Relaxed crystal structures

HfGeTe (P4/nmm), relaxed in r2SCAN+rVV10:
{"group": "P4/nmm", "origin": 2, "cell": {"a": 3.863, "c": 8.503}, "sites": [["Ge", "2a", 0.75, 0.25, 0], ["Hf", "2c", 0.25, 0.25, 0.2458], ["Te", "2c", 0.25, 0.25, 0.6221]]}

NbGeSb (P4/nmm), relaxed in r2SCAN+rVV10:
{"group": "P4/nmm", "origin": 2, "cell": {"a": 3.719, "c": 8.221}, "sites": [["Ge", "2a", 0.75, 0.25, 0], ["Nb", "2c", 0.25, 0.25, 0.2456], ["Sb", "2c", 0.25, 0.25, 0.6131]]}

Hf3Ge2SiTe3 (Pmmn), relaxed in r2SCAN+rVV10:
{"group": "Pmmn", "origin": 2, "cell": {"a": 11.105, "b": 3.695, "c": 9.866}, "sites": [["Si", "2b", 0.25, 0.75, -0.0001], ["Ge", "4f", 0.0869, 0.25, 0.0002], ["Hf", "2a", 0.25, 0.25, 0.2141], ["Hf", "4f", 0.5846, 0.25, 0.2139], ["Te", "2a", 0.25, 0.25, 0.6498], ["Te", "4f", 0.5827, 0.25, 0.6517]]}

Hf5Ge3Te4 (P-3m1), relaxed in r2SCAN+rVV10:
{"group": "P-3m1", "cell": {"a": 3.868, "c": 22.811}, "sites": [["Ge", "1a", 0, 0, 0], ["Hf", "2d", "1/3", "2/3", 0.0676], ["Te", "2d", "2/3", "1/3", 0.1463], ["Te", "2c", 0, 0, 0.2868], ["Hf", "2d", "1/3", "2/3", 0.3654], ["Ge", "2d", "2/3", "1/3", 0.4326], ["Hf", "1b", 0, 0, 0.5]]}

HfGe (Fm-3m), relaxed in r2SCAN+rVV10:
{"group": "Fm-3m", "cell": {"a": 5.399}, "sites": [["Hf", "4a", 0, 0, 0], ["Ge", "4b", 0.5, 0.5, 0.5]]}

Hf4Ge2Te3 (P63/mmc), relaxed in r2SCAN+rVV10:
{"group": "P6_3/mmc", "cell": {"a": 3.896, "c": 32.805}, "sites": [["Te", "4f", "1/3", "2/3", 0.0486], ["Hf", "4e", 0, 0, 0.103], ["Ge", "4f", "2/3", "1/3", 0.1486], ["Hf", "4f", "1/3", "2/3", 0.1915], ["Te", "2b", 0, 0, 0.25]]}

ZrGeTe (P4/nmm), relaxed in r2SCAN+rVV10:
{"group": "P4/nmm", "origin": 2, "cell": {"a": 3.763, "c": 9.672}, "sites": [["Ge", "2a", 0.75, 0.25, 0], ["Zr", "2c", 0.25, 0.25, 0.2228], ["Te", "2c", 0.25, 0.25, 0.6449]]}

Hf9Ge5Te7 (P3m1), relaxed in r2SCAN+rVV10:
{"group": "P3m1", "cell": {"a": 3.877, "c": 39.402}, "sites": [["Te", "1b", "1/3", "2/3", 0], ["Hf", "1a", 0, 0, 0.0456], ["Ge", "1c", "2/3", "1/3", 0.0837], ["Hf", "1b", "1/3", "2/3", 0.1197], ["Te", "1a", 0, 0, 0.1685], ["Hf", "1b", "1/3", "2/3", 0.2173], ["Ge", "1c", "2/3", "1/3", 0.2533], ["Hf", "1a", 0, 0, 0.2914], ["Te", "1b", "1/3", "2/3", 0.337], ["Te", "1c", "2/3", "1/3", 0.4181], ["Hf", "1a", 0, 0, 0.4635], ["Ge", "1b", "1/3", "2/3", 0.5027], ["Hf", "1c", "2/3", "1/3", 0.5417], ["Te", "1a", 0, 0, 0.5874], ["Te", "1c", "2/3", "1/3", 0.6719], ["Hf", "1b", "1/3", "2/3", 0.7174], ["Ge", "1a", 0, 0, 0.7563], ["Hf", "1c", "2/3", "1/3", 0.7954], ["Ge", "1b", "1/3", "2/3", 0.8344], ["Hf", "1a", 0, 0, 0.8733], ["Te", "1c", "2/3", "1/3", 0.9187]]}
